Relaxed surfaces of CuInS2 (I-42d)

Miller indices refer to the conventional cell with roughly a = 5.5 Å, c = 11.1 Å. A slab's termination, or an adsorbate's site, needn't be the most stable one. Unless it was free, the lattice is the bulk crystal's, which may come from another functional.

A (110) slab with CO added as an adsorbate (CCu4In4OS8), relaxed in r2SCAN+rVV10 with the first 8 atoms held:
18
Lattice="6.7721 0 0 -2.3118 6.3653 0 0 0 20.3956" pbc="T T F"
S 2.097 5.417 5.809
S 0.077 2.421 5.922
In 6.416 0.089 6.527
Cu 2.009 3.357 6.571
Cu 1.326 6.262 7.775
S 3.41 2.235 7.885
In -1.067 3.2 7.966
S -0.963 5.666 8.128
S 2.418 5.66 9.776
In 2.332 3.194 9.93
S 0.02 2.261 10.01
Cu -2.068 6.309 10.105
In 2.982 0.059 11.344
Cu -1.053 3.038 11.936
S 3.457 2.372 11.96
S -1.314 5.334 12.013
C -0.193 2.375 13.416
O 0.331 2.041 14.365
